Tetragonal Cd5In2S8 from first principles

This crystal was modelled from Zn5In2S8 (I-4m2; itself a constructed crystal) by replacing Zn by Cd.

The geometry is from r2SCAN (our DFT code, 500 eV cutoff) under symmetry constraints. Single-point runs followed with the hybrid HSE06 (our DFT code). Values from PBEsol (our DFT code) follow a separate relaxation.

Computing times, on virtual CPUs of a shared AMD EPYC server
Method | k-points | One run
r2SCAN (our DFT code) | 5×5×5 | 2.5 min on 1 CPU
PBEsol (our DFT code) | 5×5×5 | 85 s on 1 CPU
MS0 (VASP) | 5×5×5 | not given
r2SCAN+D3(BJ)-ATM (our DFT code) | 5×5×5 | 67 s on 1 CPU
HSE06 (our DFT code) | 3×3×3 | 2.3 min on 2 CPUs
r2SCAN0 (our DFT code) | 3×3×3 | 2.7 min on 4 CPUs
One run is the wall time to compute the 15-atom cell from scratch, at fixed geometry with those k-points, plus any analysis of its bands, orbitals and charges, which differs between methods.

The formation energy's elemental references include the S8 molecule.

The crystal is tetragonal (I-4m2). Its primitive cell in fractional coordinates:
a, b, c = 8.147, 8.147, 8.147 Å; α, β, γ = 119.39°, 119.39°, 91.05°
S 0.3877 0.1485 0.7608
S 0.3731 0.6123 0.7608
S 0.3877 0.6269 0.2392
S 0.8515 0.6123 0.2392
S 0.8744 0.6191 0.7448
S 0.8704 0.1256 0.7448
S 0.8744 0.1296 0.2552
S 0.3809 0.1256 0.2552
Cd 0 0 0
Cd 0.4873 0.5127 0.5
Cd 0.0127 0.5127 0.0255
Cd 0.0127 0.9873 0.5
Cd 0.4873 0.9873 0.9745
In 0.4913 0.9913 0.5
In 0.0087 0.5087 0.5

Property | r2SCAN | HSE06 | PBEsol
Band gap (eV) | 1.59 | 2.16 | 1.14
Formation energy (eV/atom) | −0.792 | n/a | −0.609
Volume per atom (Å³) | 25.72 | n/a | 24.97
Mean static permittivity | 9.4 | n/a | n/a
Bulk modulus (GPa) | n/a | n/a | 45

In r2SCAN the gap is direct; the valence edge is mainly S p; the conduction edge is mainly Cd s and S s. r2SCAN0 typically makes a semiconductor's gap 0.7 eV too wide. The hybrid r2SCAN0 in our DFT code disagrees on the band gap, giving 3.06 eV.

At 0 K, r2SCAN finds no imaginary vibration at the zone centre.